Relaxed structures from a DFT study of these cases:
- an O vacancy with added F near the interface of amorphous HfO2 on amorphous InGaZnO4
- an O vacancy near the interface of amorphous HfO2 on amorphous InGaZnO4

They can include metastable forms and reference structures, such as a clean host or a free molecule. Learned potentials proposed many of the starting structures, and made any amorphous part.

A periodic cell (FGa20Hf40In20O159Zn20, net moment 1 μB), relaxed in HSE06:
260
Lattice="11 0 0 0 11 0 0 0 26.3517" pbc="T T T"
O 7.939 1.075 0.04
O 6.072 8.422 0.089
In 1.722 9.34 0.234
O 4.344 5.752 0.439
O 5.204 0.102 0.485
Ga 0.845 4.333 0.721
O 3.433 8.302 0.67
In 9.611 2.095 0.938
O 10.383 5.61 0.863
Zn 5.231 2.04 1.026
O 0.195 7.982 1.117
O 7.677 9.79 1.498
Zn 6.978 7.48 1.572
O 7.188 5.41 1.68
In 4.848 9.571 1.81
In 1.897 1.032 1.933
In 9.709 9.544 1.873
O 0.752 10.297 1.853
Zn 7.279 0.599 2.041
O 0.746 2.821 1.979
O 1.833 5.362 1.979
O 3.649 2.144 2.22
Ga 9.001 5.502 2.21
In 3.629 6.613 2.216
O 8.783 7.444 2.299
O 6.631 2.411 2.38
Ga 0.643 6.766 2.45
O 9.244 3.658 2.635
O 9.276 0.839 2.659
O 5.361 7.75 2.763
O 3.212 10.431 2.83
Zn 2.956 3.784 2.884
Zn 6.217 4.208 2.935
O 1.978 7.82 3.106
O 5.864 10.839 3.372
O 4.51 4.884 3.451
O 10.461 5.921 3.617
Ga 1.633 9.607 3.571
Zn 4.245 0.914 3.72
In 0.107 3.846 3.792
Zn 8.164 2.441 3.857
O 10.318 9.278 3.923
O 1.231 0.591 4.102
O 7.666 5.982 4.525
In 9.119 7.587 4.506
In 10.205 0.354 4.602
O 1.997 4.01 4.566
In 5.798 7.19 4.73
Ga 6.857 10.373 4.816
O 3.685 6.832 4.913
O 6.772 3.281 5.023
O 7.298 8.644 4.953
O 8.184 0.667 5.211
O 10.209 2.615 5.175
O 3.744 1.683 5.403
O 2.06 9.411 5.426
In 3.644 4.835 5.522
Ga 7.259 4.816 5.89
In 2.027 0.595 6.096
Zn 5.437 2.147 6.064
Ga 3.009 8.001 6.113
O 5.982 0.082 6.282
O 5.643 5.628 6.287
O 9.931 7.473 6.445
O 10.971 10.729 6.496
O 4.762 8.471 6.672
Zn 0.395 8.774 6.742
Ga 10.634 3.002 6.929
Ga 7.743 0.943 7.074
O 0.086 4.722 7.356
O 8.329 4.873 7.392
O 1.829 7.383 7.356
Ga 4.896 10.136 7.434
O 3.306 4.453 7.523
Ga 9.782 6.044 7.542
O 1.002 1.892 7.597
O 6.485 2.214 7.692
Zn 5.579 6.984 7.704
O 3.155 10.692 7.697
O 9.193 2.141 7.762
Zn 1.756 5.556 8.044
O 8.479 10.543 8.009
In 10.389 0.347 8.446
O 7.186 7.315 8.693
O 0.632 9.491 8.804
In 7.782 3.429 8.919
O 5.783 10.411 8.977
Zn 2.041 2.242 9.145
Ga 4.211 4.518 9.216
O 4.48 6.43 9.176
O 10.302 6.557 9.291
In 7.558 9.229 9.288
Ga 2.407 9.981 9.257
Zn 5.464 1.339 9.447
O 3.934 2.667 9.546
O 6.098 4.504 9.947
Ga 10.968 8.219 9.974
O 3.649 8.894 10.047
O 2.407 5.339 10.058
O 2.105 0.442 10.268
O 7.081 2.01 10.325
O 10.006 0.89 10.395
In 6.313 6.595 10.514
Ga 3.173 7.089 10.487
O 9.346 8.881 10.527
O 9.024 3.896 10.589
Ga 9.659 5.605 10.754
O 1.368 2.72 10.939
O 1.423 7.837 11.032
O 6.493 8.738 11.096
Ga 4.898 9.752 11.225
O 4.943 0.583 11.261
In 8.162 0.58 11.346
Zn 0.574 0.593 11.499
In 3.346 1.815 11.572
Ga 1.727 4.378 11.598
O 8.189 6.341 11.581
Zn 6.727 3.368 11.691
O 4.536 6.671 11.774
O 0.028 5.151 11.895
O 3.494 3.899 12.162
In 8.708 8.292 12.399
In 9.814 3.178 12.46
O 0.282 9.908 12.533
O 7.932 2.055 12.902
Ga 4.454 5.241 12.874
Ga 1.099 8.293 12.914
O 4.259 9.325 12.913
O 6.182 4.521 13.145
O 10.828 1.564 13.17
O 10.455 7.431 13.308
F 6.902 10.614 13.259
O 2.67 1.042 13.376
O 2.069 6.714 13.44
O 1.224 3.912 13.63
Zn 7.769 5.801 13.702
O 7.408 7.714 13.814
Zn 5.748 8.545 13.785
O 9.419 4.584 13.969
Zn 10.389 10.726 13.954
Hf 0.299 5.703 14.115
Zn 3.271 10.347 14.182
Hf 1.422 2.13 14.489
Hf 7.209 1.079 14.683
O 4.305 5.599 14.7
O 1.855 8.877 14.733
O 5.522 2.317 15.144
O 8.87 10.971 15.122
Hf 3.061 7.237 15.266
Hf 5.65 4.299 15.438
O 0.578 0.303 15.515
O 4.813 8.29 15.501
O 7.363 5.191 15.612
O 8.326 2.408 15.762
O 1.707 5.754 15.81
O 2.81 2.623 15.927
O 0.013 2.771 15.932
O 10.25 5.997 15.884
O 5.985 10.905 15.871
O 3.201 10.795 16.097
Hf 9.191 4.289 16.17
Hf 9.868 1.157 16.485
Hf 4.45 1.25 16.619
Hf 1.306 9.748 16.713
O 7.542 7.837 16.947
Hf 5.994 9.128 17.029
O 10.809 8.255 17.126
O 2.433 7.904 17.153
O 5.408 4.402 17.376
Hf 0.622 6.418 17.417
Hf 1.728 3.322 17.55
O 10.886 4.343 17.663
O 10.266 10.592 17.728
O 8.318 4.647 17.945
O 5.856 1.57 18.075
O 5.168 7.545 18.092
Hf 9.019 8.697 18.133
Hf 6.774 6.137 18.191
O 9.302 1.948 18.276
O 3.449 2.297 18.329
O 7.538 10.1 18.304
O 2.099 10.283 18.418
O 4.888 10.105 18.538
O 2.103 5.144 18.559
O 0.978 1.956 18.73
Hf 3.517 8.551 19.051
Hf 5.226 3.279 19.196
Hf 9.803 3.73 19.279
O 10.592 6.191 19.314
O 8.145 7.194 19.284
Hf 9.846 0.414 19.629
Hf 6.287 0.299 19.713
Hf 2.574 0.843 19.745
O 1.672 7.785 19.716
O 5.832 5.328 19.752
O 10.016 9.146 19.897
O 6.833 2.556 20.224
O 4.569 1.306 20.418
Hf 1.367 5.784 20.363
O 8.628 4.742 20.511
O 2.993 9.949 20.648
O 8.154 0.081 20.691
O 0.591 0.206 20.683
O 9.749 2.168 20.735
O 0.38 4.07 20.724
O 4.248 7.647 20.71
O 4.16 3.862 20.819
Hf 9.262 6.612 20.944
Hf 0.807 9.137 21.055
O 2.283 2.048 21.408
O 6.013 9.97 21.449
Hf 4.656 5.758 21.608
O 0.146 7.057 21.748
Hf 7.516 3.615 21.79
Hf 0.391 2.279 21.892
O 7.975 7.833 21.881
O 2.527 5.94 21.981
Hf 4.136 2.364 22.346
O 6.491 5.266 22.309
Hf 4.201 9.249 22.281
Hf 7.928 9.792 22.322
O 10.111 9.586 22.536
O 2.093 8.697 22.614
O 8.914 5.582 22.844
O 4.048 0.253 22.863
O 6.176 2.469 22.922
O 5.096 7.424 23.117
O 8.766 2.878 23.211
O 4.146 4.312 23.23
Hf 1.532 6.973 23.447
O 0.612 0.845 23.459
O 0.425 3.421 23.546
Hf 7.235 6.766 23.584
O 8.527 0.148 23.942
O 7.266 8.821 24.067
O 3.263 2.137 24.318
Hf 9.694 4.421 24.341
Hf 10.403 10.431 24.354
O 3.973 9.297 24.518
O 6.136 0.343 24.596
Hf 7.376 1.982 24.551
O 0.081 6.039 24.573
O 2.945 6.363 24.697
Hf 4.14 0.266 24.889
O 5.887 5.881 24.911
O 0.622 8.648 24.885
Hf 1.207 2.066 25.014
Hf 3.973 4.375 25.192
O 8.496 6.414 25.23
Hf 4.566 7.44 25.335
O 8.183 3.658 25.506
O 5.518 3.121 25.796
Hf 10.16 7.298 25.846
Hf 7.286 10.031 25.77
O 10.82 0.781 25.917
O 10.702 3.317 25.939
O 9.307 9.267 25.854
O 2.225 3.71 26.006
O 2.394 0.396 26.132
Zn 6.788 4.785 26.252

A periodic cell (FGa20Hf40In20O159Zn20, charge -1), relaxed in HSE06:
260
Lattice="11 0 0 0 11 0 0 0 26.3517" pbc="T T T"
O 7.943 1.08 0.044
O 6.073 8.415 0.094
In 1.728 9.334 0.231
O 4.341 5.749 0.441
O 5.216 0.091 0.482
Ga 0.837 4.327 0.722
O 3.436 8.296 0.673
O 10.376 5.599 0.856
Zn 5.247 2.03 1.033
In 9.625 2.077 0.95
O 0.197 7.971 1.119
O 7.679 9.781 1.498
Zn 6.981 7.469 1.576
O 7.188 5.395 1.689
In 4.858 9.559 1.81
In 1.904 1.019 1.936
In 9.712 9.535 1.879
O 0.763 10.281 1.852
Zn 7.296 0.591 2.049
O 0.745 2.806 1.974
O 1.831 5.351 1.976
O 3.655 2.129 2.214
Ga 9.003 5.487 2.209
In 3.638 6.597 2.232
O 8.784 7.43 2.3
O 6.644 2.395 2.39
Ga 0.648 6.757 2.45
O 9.246 3.64 2.637
O 9.298 0.802 2.65
O 5.369 7.737 2.769
O 3.225 10.42 2.83
Zn 2.962 3.77 2.875
Zn 6.236 4.188 2.965
O 1.986 7.807 3.101
O 4.516 4.857 3.444
O 5.871 10.825 3.361
O 10.465 5.905 3.61
Ga 1.647 9.594 3.57
Zn 4.26 0.907 3.722
In 0.111 3.833 3.796
Zn 8.181 2.427 3.89
O 10.325 9.253 3.922
O 1.244 0.572 4.098
O 7.675 5.956 4.544
In 9.126 7.563 4.515
In 10.216 0.328 4.606
O 2.002 3.992 4.553
In 5.807 7.171 4.741
Ga 6.867 10.358 4.803
O 3.69 6.799 4.891
O 7.308 8.629 4.939
O 6.771 3.265 5.033
O 8.191 0.654 5.196
O 10.201 2.585 5.156
O 3.754 1.686 5.395
O 2.07 9.382 5.419
In 3.651 4.802 5.523
Ga 7.266 4.79 5.918
In 2.043 0.577 6.094
Zn 5.441 2.126 6.096
Ga 3.018 7.965 6.098
O 5.98 0.069 6.253
O 5.643 5.603 6.282
O 9.938 7.434 6.448
O 10.985 10.707 6.485
O 4.778 8.434 6.646
Zn 0.408 8.74 6.733
Ga 10.644 2.959 6.918
Ga 7.755 0.908 7.075
O 0.104 4.685 7.291
O 1.843 7.321 7.326
O 8.338 4.814 7.412
Ga 4.917 10.104 7.414
O 3.324 4.402 7.518
Ga 9.789 5.988 7.537
O 1.035 1.878 7.564
O 6.507 2.176 7.713
Zn 5.582 6.954 7.71
O 3.18 10.659 7.667
O 9.209 2.102 7.753
Zn 1.761 5.499 8.044
O 8.496 10.486 7.955
In 10.393 0.287 8.45
O 7.196 7.256 8.678
O 0.674 9.442 8.747
O 5.832 10.376 8.929
In 7.819 3.344 8.976
Zn 2.073 2.212 9.122
Ga 4.237 4.47 9.221
O 4.498 6.371 9.169
Ga 2.426 9.958 9.234
O 10.349 6.46 9.271
In 7.579 9.178 9.259
Zn 5.533 1.279 9.488
O 3.97 2.629 9.543
Ga 10.996 8.149 9.898
O 6.122 4.441 9.977
O 2.408 5.299 10.042
O 3.661 8.85 9.998
O 2.118 0.433 10.214
O 10.029 0.889 10.356
O 7.173 1.88 10.384
O 9.38 8.799 10.386
In 6.338 6.562 10.527
Ga 3.179 7.049 10.46
O 8.988 3.931 10.648
Ga 9.638 5.65 10.796
O 1.395 2.7 10.926
O 1.435 7.804 10.986
O 6.46 8.712 11.054
O 4.891 0.517 11.22
Ga 4.865 9.692 11.233
In 8.272 0.427 11.502
Zn 0.588 0.639 11.457
In 3.356 1.805 11.558
Ga 1.717 4.361 11.601
O 8.197 6.428 11.607
Zn 6.752 3.301 11.714
O 4.535 6.644 11.749
O 0.031 5.165 11.899
O 3.491 3.892 12.164
In 8.665 8.551 12.383
In 9.756 3.196 12.499
O 0.476 9.993 12.558
Ga 4.465 5.23 12.867
Ga 1.111 8.309 12.857
O 4.162 9.257 12.899
O 7.906 2.068 12.961
O 10.815 1.597 13.162
O 6.194 4.523 13.152
O 10.449 7.493 13.26
O 2.698 1.093 13.392
O 2.069 6.758 13.435
F 6.509 10.723 13.399
O 1.218 3.946 13.639
Zn 7.784 5.911 13.673
O 7.388 7.795 13.793
Zn 5.722 8.609 13.798
Zn 10.335 10.734 13.874
O 9.408 4.637 13.973
Hf 0.286 5.764 14.088
Zn 3.217 10.361 14.151
Hf 1.405 2.153 14.478
Hf 7.167 1.114 14.717
O 4.311 5.628 14.691
O 1.847 8.889 14.786
O 8.835 0.005 15.114
O 5.498 2.36 15.177
Hf 3.061 7.271 15.264
Hf 5.672 4.346 15.422
O 0.544 0.318 15.498
O 4.808 8.336 15.527
O 7.371 5.26 15.612
O 8.316 2.46 15.784
O 1.708 5.791 15.802
O 2.78 2.641 15.938
O 0.005 2.792 15.938
O 10.257 6.042 15.876
O 5.973 10.96 15.975
O 3.184 10.831 16.086
Hf 9.188 4.333 16.157
Hf 9.85 1.178 16.468
Hf 4.427 1.283 16.632
Hf 1.305 9.78 16.692
O 7.536 7.872 16.959
Hf 5.985 9.162 17.048
O 10.808 8.286 17.14
O 2.435 7.917 17.175
O 5.421 4.443 17.374
Hf 0.628 6.452 17.405
Hf 1.71 3.342 17.547
O 10.879 4.377 17.658
O 10.243 10.62 17.73
O 8.316 4.676 17.944
O 5.84 1.605 18.103
O 5.162 7.571 18.108
Hf 9.018 8.723 18.137
Hf 6.766 6.164 18.181
O 9.292 1.969 18.278
O 3.438 2.33 18.341
O 7.538 10.127 18.339
O 2.101 10.31 18.416
O 2.098 5.165 18.56
O 4.88 10.126 18.571
O 0.967 1.984 18.743
Hf 3.502 8.574 19.049
Hf 5.222 3.316 19.192
Hf 9.792 3.749 19.265
O 10.589 6.216 19.317
O 8.142 7.215 19.288
Hf 9.826 0.437 19.628
Hf 6.277 0.326 19.723
Hf 2.561 0.864 19.747
O 1.663 7.808 19.732
O 5.821 5.361 19.753
O 10.008 9.169 19.907
O 6.82 2.586 20.238
O 4.554 1.32 20.435
Hf 1.358 5.802 20.358
O 8.619 4.758 20.506
O 8.144 0.108 20.716
O 0.574 0.232 20.686
O 9.732 2.194 20.735
O 0.368 4.091 20.728
O 4.237 7.67 20.719
O 2.969 9.969 20.662
O 4.154 3.881 20.821
Hf 9.257 6.624 20.936
Hf 0.799 9.16 21.062
O 2.274 2.067 21.42
O 6.008 9.979 21.466
Hf 4.652 5.776 21.603
Hf 7.526 3.63 21.798
O 0.137 7.068 21.756
Hf 0.377 2.298 21.889
O 7.975 7.839 21.891
O 2.522 5.951 21.978
Hf 4.132 2.377 22.343
O 6.484 5.276 22.308
Hf 4.192 9.258 22.281
Hf 7.921 9.801 22.326
O 10.11 9.591 22.543
O 2.085 8.707 22.625
O 8.902 5.572 22.845
O 4.041 0.264 22.87
O 6.178 2.483 22.931
O 5.092 7.43 23.121
O 8.778 2.872 23.215
O 4.141 4.322 23.232
Hf 1.527 6.978 23.442
O 0.602 0.854 23.46
O 0.426 3.431 23.551
Hf 7.23 6.77 23.586
O 8.527 0.15 23.95
O 7.26 8.826 24.073
O 3.263 2.147 24.324
Hf 9.69 4.425 24.345
Hf 10.402 10.433 24.357
Hf 7.382 1.984 24.549
O 3.974 9.303 24.524
O 6.138 0.35 24.595
O 0.076 6.043 24.573
O 2.938 6.368 24.7
Hf 4.143 0.273 24.891
O 5.883 5.883 24.914
O 0.619 8.65 24.89
Hf 1.205 2.067 25.012
Hf 3.966 4.373 25.192
O 8.493 6.423 25.23
Hf 4.561 7.44 25.337
O 8.167 3.672 25.494
O 5.508 3.123 25.808
Hf 10.158 7.3 25.848
Hf 7.281 10.033 25.774
O 10.829 0.775 25.924
O 10.691 3.308 25.939
O 9.306 9.268 25.857
O 2.216 3.714 26.003
O 2.399 0.394 26.132
Zn 6.77 4.781 26.262

A periodic cell (Ga20Hf40In20O160Zn20), relaxed in r2SCAN:
260
Lattice="11 0 0 0 11 0 0 0 26.3517" pbc="T T T"
O 7.84 1.046 0.019
O 6.057 8.405 0.096
In 1.728 9.357 0.221
O 5.19 0.098 0.431
O 4.399 5.727 0.429
Ga 0.889 4.408 0.72
O 3.435 8.29 0.674
In 9.44 2.226 0.851
O 10.378 5.646 0.86
Zn 5.266 2.037 0.988
O 0.2 8.02 1.136
O 7.615 9.802 1.53
Zn 6.979 7.54 1.617
O 7.187 5.46 1.716
In 4.868 9.6 1.814
O 0.77 10.349 1.847
In 1.903 1.113 1.888
In 9.701 9.628 1.865
O 0.899 2.975 2.049
O 1.851 5.479 1.972
Zn 7.288 0.615 2.093
O 3.701 2.215 2.186
Ga 9.019 5.553 2.198
In 3.674 6.62 2.214
O 6.699 2.459 2.306
O 8.782 7.486 2.324
Ga 0.675 6.865 2.511
O 9.286 0.882 2.608
O 9.263 3.709 2.623
O 5.363 7.79 2.81
O 3.245 10.55 2.754
Zn 2.903 3.816 2.881
Zn 6.202 4.209 2.906
O 2.014 7.903 3.183
O 5.855 10.919 3.412
O 4.512 4.866 3.451
Ga 1.709 9.721 3.54
O 10.466 5.989 3.643
Zn 4.256 1.027 3.712
In 0.105 3.914 3.818
Zn 8.213 2.488 3.871
O 10.308 9.326 3.936
O 1.257 0.688 4.085
In 9.103 7.634 4.529
In 10.234 0.387 4.596
O 1.995 4.087 4.624
O 7.605 6.031 4.638
In 5.796 7.224 4.808
Ga 6.848 10.423 4.855
O 6.787 3.278 5.028
O 3.725 6.782 4.957
O 7.287 8.694 4.966
O 10.139 2.621 5.114
O 8.2 0.695 5.224
O 2.354 9.629 5.321
O 3.787 1.876 5.405
In 3.723 4.722 5.555
Ga 7.206 4.803 5.952
Ga 3.049 8.103 5.991
In 2.111 0.644 6.097
Zn 5.515 2.122 6.107
O 5.982 0.098 6.347
O 5.552 5.503 6.448
O 9.831 7.547 6.512
O 0.072 10.743 6.505
O 4.782 8.466 6.721
Zn 0.292 8.825 6.822
Ga 10.59 3.014 6.867
Ga 7.859 0.977 7.109
O 10.979 4.79 7.067
O 1.748 7.494 7.109
O 8.269 4.902 7.449
O 1.048 1.987 7.488
Zn 1.625 5.677 7.468
Ga 4.948 10.124 7.528
Ga 9.696 6.081 7.567
O 6.562 2.218 7.74
O 3.072 4.466 7.719
O 9.251 2.147 7.788
Zn 5.461 6.955 7.818
O 3.219 10.728 7.781
O 8.606 10.529 7.946
In 10.527 0.4 8.492
Zn 2.224 2.806 8.733
O 7.105 7.388 8.695
O 0.71 9.407 8.809
In 7.726 3.538 9.023
O 5.855 10.434 9.083
O 4.228 6.527 9.252
O 10.446 6.452 9.261
In 7.713 9.288 9.291
Ga 2.459 9.969 9.319
Zn 5.63 1.397 9.426
Ga 4.224 4.616 9.398
O 4.058 2.709 9.473
O 6.063 4.67 9.88
Ga 0.045 8.128 9.989
O 3.764 9.015 10.225
O 1.929 0.363 10.314
O 10.041 0.673 10.429
O 9.326 3.795 10.363
O 7.23 2.083 10.457
O 1.479 2.98 10.549
O 9.413 8.753 10.47
In 6.43 6.665 10.578
Ga 9.731 5.503 10.768
Ga 3.309 7.229 10.798
O 3.063 5.27 11.078
O 1.5 7.885 11.121
O 6.705 8.829 11.143
Ga 5.149 9.918 11.218
O 4.987 0.779 11.295
In 3.1 1.748 11.359
O 8.279 6.309 11.524
Zn 0.511 0.203 11.619
In 9.129 2.047 11.649
Ga 1.517 4.388 11.652
O 0.113 5.519 11.928
O 4.816 6.842 12.048
In 6.037 2.627 12.106
O 4.099 3.261 12.448
In 8.662 8.6 12.413
Ga 4.359 5.105 12.702
O 10.99 9.68 12.662
O 4.667 9.552 12.959
O 10.657 1.471 13.086
Ga 0.986 8.192 13.06
O 2.421 0.82 13.182
O 7.671 2.057 13.172
O 6.201 4.551 13.153
Zn 7.89 5.5 13.344
O 8.147 10.442 13.287
O 1.365 3.838 13.452
O 2.017 6.638 13.474
O 10.329 7.397 13.695
Zn 5.691 8.104 13.652
O 7.507 7.472 13.791
Zn 10.052 10.727 13.993
O 9.451 4.53 14.051
Hf 0.224 5.546 14.123
Zn 3.362 10.319 14.069
Hf 1.28 2.017 14.323
O 4.17 5.393 14.587
Hf 7.408 0.761 14.734
O 1.983 8.815 14.658
O 5.59 2.225 15.099
Hf 3.058 7.039 15.238
Zn 8.802 7.336 15.249
Hf 5.662 4.222 15.307
O 4.832 8.049 15.419
O 0.543 0.222 15.544
O 7.347 5.173 15.665
O 8.904 10.748 15.69
O 8.418 2.246 15.833
O 2.748 2.47 15.776
O 1.592 5.588 15.823
O 5.939 10.76 15.765
O 0.048 2.76 15.852
O 10.108 6.05 15.983
O 3.252 10.698 15.995
Hf 9.148 4.153 16.131
Hf 4.439 1.231 16.498
Hf 1.437 9.683 16.559
Hf 9.971 1.122 16.681
O 7.693 7.927 16.732
Hf 5.972 9.066 16.948
O 2.441 7.778 17.104
O 10.805 8.302 17.082
O 5.348 4.299 17.29
Hf 1.7 3.294 17.378
Hf 0.6 6.415 17.448
O 10.854 4.309 17.595
O 5.81 1.478 18.002
O 8.297 4.576 17.955
O 5.214 7.459 18.013
O 10.145 10.596 18.048
Hf 6.746 5.995 18.134
O 3.405 2.268 18.226
Hf 9.024 8.767 18.175
O 7.39 9.98 18.333
O 2.101 10.221 18.323
O 9.289 2.03 18.397
O 0.939 1.866 18.531
O 2.083 5.106 18.517
O 4.828 10.011 18.469
Hf 3.509 8.472 18.991
Hf 5.166 3.203 19.11
O 8.094 7.144 19.149
Hf 9.803 3.858 19.29
O 10.581 6.07 19.301
Hf 2.505 0.798 19.64
O 1.629 7.73 19.637
Hf 6.209 0.221 19.657
O 5.839 5.224 19.694
Hf 9.754 0.572 19.766
O 9.961 8.755 20.009
O 6.784 2.474 20.154
O 4.491 1.251 20.332
Hf 1.405 5.737 20.346
O 0.531 0.166 20.649
O 8.612 4.819 20.556
O 2.938 9.885 20.585
O 8.089 0.032 20.685
O 0.445 4.022 20.692
O 4.23 7.574 20.65
O 4.119 3.827 20.762
O 9.642 2.296 20.893
Hf 9.253 6.748 20.889
Hf 0.789 9.077 21.02
O 2.241 1.999 21.338
O 5.943 9.946 21.432
Hf 4.667 5.699 21.579
Hf 7.51 3.534 21.699
O 0.177 7.006 21.739
O 7.852 7.848 21.825
Hf 0.395 2.326 21.924
O 2.543 5.911 21.982
Hf 4.153 9.213 22.242
Hf 4.096 2.324 22.282
O 6.513 5.209 22.276
Hf 7.855 9.79 22.352
O 10.045 9.583 22.532
O 2.062 8.673 22.595
O 3.978 0.216 22.815
O 6.13 2.407 22.838
O 8.973 5.725 22.884
O 5.073 7.401 23.085
O 4.152 4.286 23.189
O 8.635 2.996 23.308
Hf 1.523 6.942 23.437
O 0.588 0.864 23.461
Hf 7.245 6.741 23.544
O 0.388 3.467 23.551
O 8.489 0.162 23.937
O 7.259 8.785 24.089
O 3.235 2.135 24.264
Hf 10.359 10.458 24.346
Hf 9.652 4.484 24.391
O 6.094 0.313 24.523
O 3.934 9.275 24.508
Hf 7.249 2.031 24.576
O 0.09 6.06 24.621
O 2.954 6.332 24.693
Hf 4.101 0.258 24.84
O 5.891 5.845 24.868
O 0.592 8.674 24.883
Hf 1.182 2.086 25.029
Hf 4 4.36 25.156
O 8.48 6.355 25.281
Hf 4.571 7.428 25.314
O 5.563 3.058 25.691
O 8.235 3.61 25.695
Hf 7.238 10.045 25.773
O 10.752 0.84 25.913
Hf 10.146 7.327 25.872
O 9.274 9.294 25.889
O 10.749 3.375 25.962
O 2.262 3.718 26.005
O 2.363 0.436 26.099
Zn 6.85 4.888 26.259
